Relaxed structures from a DFT study of HF adsorbed on bare Si(100), with buckled dimers (p(2×2))

They can include metastable forms and reference structures, such as a clean host or a free molecule. Learned potentials proposed many of the starting structures, and made any amorphous part.

A slab (FH17Si56), relaxed in r2SCAN+rVV10 with the first 32 atoms held:
74
Lattice="10.8715 0 0 0 10.8715 0 0 0 26" pbc="T T F"
H 0.814 0.797 5.007
H 6.227 0.815 5
H 1.92 1.904 5.007
H 7.338 1.927 5
H 3.515 3.532 5.007
H 8.969 3.509 5
H 4.622 4.638 5.007
H 10.08 4.62 5
H 6.25 6.233 5.007
H 0.791 6.251 5
H 7.356 7.339 5.007
H 1.903 7.362 5
H 3.533 8.945 5
H 8.951 8.968 5.007
H 4.644 10.056 5
H 10.057 10.074 5.007
Si 0 0 5.929
Si 5.436 0 5.929
Si 2.718 2.718 5.929
Si 8.154 2.718 5.929
Si 0 5.436 5.929
Si 5.436 5.436 5.929
Si 2.718 8.154 5.929
Si 8.154 8.154 5.929
Si 4.077 1.359 7.287
Si 9.513 1.359 7.287
Si 1.359 4.077 7.287
Si 6.795 4.077 7.287
Si 4.077 6.795 7.287
Si 9.513 6.795 7.287
Si 1.359 9.513 7.287
Si 6.795 9.513 7.287
Si 8.155 0.006 8.649
Si 5.485 2.671 8.64
Si 10.816 2.766 8.639
Si 8.161 5.426 8.647
Si 2.704 5.46 8.639
Si 0.046 8.112 8.645
Si 5.391 8.191 8.645
Si 2.727 10.861 8.644
Si 1.324 1.38 9.89
Si 4.104 4.074 9.879
Si 6.772 6.812 9.915
Si 9.553 9.497 9.921
Si 6.824 1.337 10.095
Si 9.485 4.098 10.102
Si 1.379 6.781 10.105
Si 4.054 9.525 10.095
Si 2.702 2.751 11.166
Si 5.44 5.417 11.247
Si 8.156 8.156 11.23
Si 0.025 0 11.262
Si 8.16 2.707 11.518
Si 10.867 5.439 11.502
Si 2.718 8.157 11.523
Si 5.44 10.864 11.484
Si 4.031 1.518 12.636
Si 1.347 3.919 12.739
Si 9.682 1.371 12.781
Si 6.641 4.043 12.791
Si 4.227 6.791 12.771
Si 9.505 6.938 12.76
Si 6.801 9.371 12.757
Si 1.228 9.518 12.809
Si 3.393 4.735 13.482
Si 7.449 6.117 13.505
Si 8.866 10.182 13.493
Si 2.063 0.689 13.605
Si 4.935 3.11 14.176
Si 5.892 7.706 14.206
Si 10.414 8.594 14.218
Si 0.447 2.301 14.252
H 3.842 1.307 15.477
F 3.203 0.603 15.594

A slab (FH17Si56), relaxed in r2SCAN+rVV10 with the first 32 atoms held:
74
Lattice="10.8715 0 0 0 10.8715 0 0 0 26" pbc="T T F"
H 0.814 0.797 5.007
H 6.227 0.815 5
H 1.92 1.904 5.007
H 7.338 1.927 5
H 3.515 3.532 5.007
H 8.969 3.509 5
H 4.622 4.638 5.007
H 10.08 4.62 5
H 6.25 6.233 5.007
H 0.791 6.251 5
H 7.356 7.339 5.007
H 1.903 7.362 5
H 3.533 8.945 5
H 8.951 8.968 5.007
H 4.644 10.056 5
H 10.057 10.074 5.007
Si 0 0 5.929
Si 5.436 0 5.929
Si 2.718 2.718 5.929
Si 8.154 2.718 5.929
Si 0 5.436 5.929
Si 5.436 5.436 5.929
Si 2.718 8.154 5.929
Si 8.154 8.154 5.929
Si 4.077 1.359 7.287
Si 9.513 1.359 7.287
Si 1.359 4.077 7.287
Si 6.795 4.077 7.287
Si 4.077 6.795 7.287
Si 9.513 6.795 7.287
Si 1.359 9.513 7.287
Si 6.795 9.513 7.287
Si 8.144 0.01 8.645
Si 5.483 2.671 8.642
Si 10.827 2.764 8.642
Si 2.708 5.446 8.645
Si 8.164 5.427 8.643
Si 0.047 8.107 8.643
Si 5.39 8.199 8.642
Si 2.727 10.862 8.643
Si 1.339 1.382 9.902
Si 4.1 4.054 9.899
Si 6.772 6.815 9.902
Si 9.536 9.49 9.902
Si 6.817 1.337 10.101
Si 9.491 4.099 10.096
Si 1.38 6.774 10.101
Si 4.055 9.534 10.096
Si -0.001 0.001 11.228
Si 2.714 2.723 11.224
Si 5.431 5.44 11.224
Si 8.153 8.155 11.228
Si 8.156 2.719 11.505
Si 10.867 5.437 11.506
Si 2.717 8.158 11.506
Si 5.435 10.869 11.505
Si 1.357 3.923 12.745
Si 4.231 6.796 12.745
Si 9.664 1.362 12.763
Si 4.069 1.501 12.753
Si 6.653 4.085 12.752
Si 9.514 6.949 12.762
Si 6.792 9.361 12.763
Si 1.205 9.511 12.761
Si 2.007 0.703 13.487
Si 7.45 6.146 13.487
Si 8.852 10.173 13.494
Si 3.355 4.799 13.58
Si 0.447 2.279 14.214
Si 4.979 3.174 14.176
Si 5.875 7.707 14.214
Si 10.424 8.601 14.217
F 3.104 5.054 15.699
H 3.784 4.373 15.823

A slab (FH17Si56), relaxed in r2SCAN+rVV10 with the first 32 atoms held:
74
Lattice="10.8715 0 0 0 10.8715 0 0 0 26" pbc="T T F"
H 0.814 0.797 5.007
H 6.227 0.815 5
H 1.92 1.904 5.007
H 7.338 1.927 5
H 3.515 3.532 5.007
H 8.969 3.509 5
H 4.622 4.638 5.007
H 10.08 4.62 5
H 6.25 6.233 5.007
H 0.791 6.251 5
H 7.356 7.339 5.007
H 1.903 7.362 5
H 3.533 8.945 5
H 8.951 8.968 5.007
H 4.644 10.056 5
H 10.057 10.074 5.007
Si 0 0 5.929
Si 5.436 0 5.929
Si 2.718 2.718 5.929
Si 8.154 2.718 5.929
Si 0 5.436 5.929
Si 5.436 5.436 5.929
Si 2.718 8.154 5.929
Si 8.154 8.154 5.929
Si 4.077 1.359 7.287
Si 9.513 1.359 7.287
Si 1.359 4.077 7.287
Si 6.795 4.077 7.287
Si 4.077 6.795 7.287
Si 9.513 6.795 7.287
Si 1.359 9.513 7.287
Si 6.795 9.513 7.287
Si 2.724 0.001 8.649
Si 8.143 0.007 8.647
Si 5.483 2.663 8.638
Si 10.829 2.764 8.645
Si 2.707 5.445 8.644
Si 8.177 5.423 8.639
Si 0.037 8.109 8.645
Si 5.389 8.203 8.64
Si 1.342 1.399 9.92
Si 4.097 4.042 9.89
Si 6.791 6.822 9.879
Si 9.529 9.49 9.915
Si 6.816 1.332 10.102
Si 9.498 4.097 10.104
Si 1.371 6.772 10.096
Si 4.054 9.542 10.095
Si 0.001 0.003 11.229
Si 5.468 5.42 11.165
Si 8.134 8.158 11.247
Si 2.717 2.743 11.261
Si 5.424 0.007 11.517
Si 8.156 2.714 11.501
Si 0.003 5.436 11.523
Si 2.71 8.158 11.485
Si 4.235 6.749 12.636
Si 6.636 4.066 12.739
Si 9.655 1.351 12.759
Si 4.087 1.529 12.78
Si 1.363 3.945 12.808
Si 9.508 6.945 12.771
Si 6.76 9.36 12.79
Si 1.216 9.519 12.757
Si 2.028 0.712 13.492
Si 7.452 6.111 13.481
Si 8.834 10.167 13.505
Si 3.405 4.782 13.607
Si 0.439 2.26 14.217
Si 5.827 7.653 14.176
Si 10.422 8.61 14.206
Si 5.018 3.165 14.251
H 4.013 6.545 15.472
F 3.311 5.904 15.586

A slab (FH17Si56), relaxed in r2SCAN+rVV10 with the first 32 atoms held:
74
Lattice="10.8715 0 0 0 10.8715 0 0 0 26" pbc="T T F"
H 0.814 0.797 5.007
H 6.227 0.815 5
H 1.92 1.904 5.007
H 7.338 1.927 5
H 3.515 3.532 5.007
H 8.969 3.509 5
H 4.622 4.638 5.007
H 10.08 4.62 5
H 6.25 6.233 5.007
H 0.791 6.251 5
H 7.356 7.339 5.007
H 1.903 7.362 5
H 3.533 8.945 5
H 8.951 8.968 5.007
H 4.644 10.056 5
H 10.057 10.074 5.007
Si 0 0 5.929
Si 5.436 0 5.929
Si 2.718 2.718 5.929
Si 8.154 2.718 5.929
Si 0 5.436 5.929
Si 5.436 5.436 5.929
Si 2.718 8.154 5.929
Si 8.154 8.154 5.929
Si 4.077 1.359 7.287
Si 9.513 1.359 7.287
Si 1.359 4.077 7.287
Si 6.795 4.077 7.287
Si 4.077 6.795 7.287
Si 9.513 6.795 7.287
Si 1.359 9.513 7.287
Si 6.795 9.513 7.287
Si 8.146 0.009 8.645
Si 5.48 2.674 8.637
Si 10.834 2.76 8.645
Si 8.162 5.427 8.646
Si 2.7 5.454 8.641
Si 0.046 8.108 8.642
Si 5.394 8.192 8.645
Si 2.727 10.863 8.647
Si 1.347 1.384 9.918
Si 4.093 4.06 9.884
Si 6.77 6.808 9.918
Si 9.537 9.488 9.903
Si 6.814 1.341 10.093
Si 9.5 4.102 10.092
Si 1.375 6.78 10.105
Si 4.053 9.526 10.092
Si 0 -0.001 11.235
Si 2.709 2.754 11.224
Si 5.4 5.444 11.224
Si 8.154 8.155 11.235
Si 8.166 2.715 11.49
Si 10.869 5.435 11.514
Si 2.72 8.157 11.513
Si 5.44 10.86 11.491
Si 4.032 1.46 12.717
Si 6.695 4.122 12.719
Si 9.659 1.361 12.763
Si 1.395 3.959 12.755
Si 4.194 6.757 12.756
Si 9.52 6.953 12.773
Si 6.793 9.367 12.765
Si 1.202 9.506 12.772
Si 1.963 0.711 13.493
Si 7.444 6.192 13.493
Si 8.85 10.175 13.501
Si 3.184 4.969 13.918
Si 4.89 3.264 13.967
Si 0.433 2.309 14.191
Si 5.845 7.72 14.19
Si 10.422 8.605 14.228
H 5.278 2.875 15.353
F 2.788 5.369 15.427
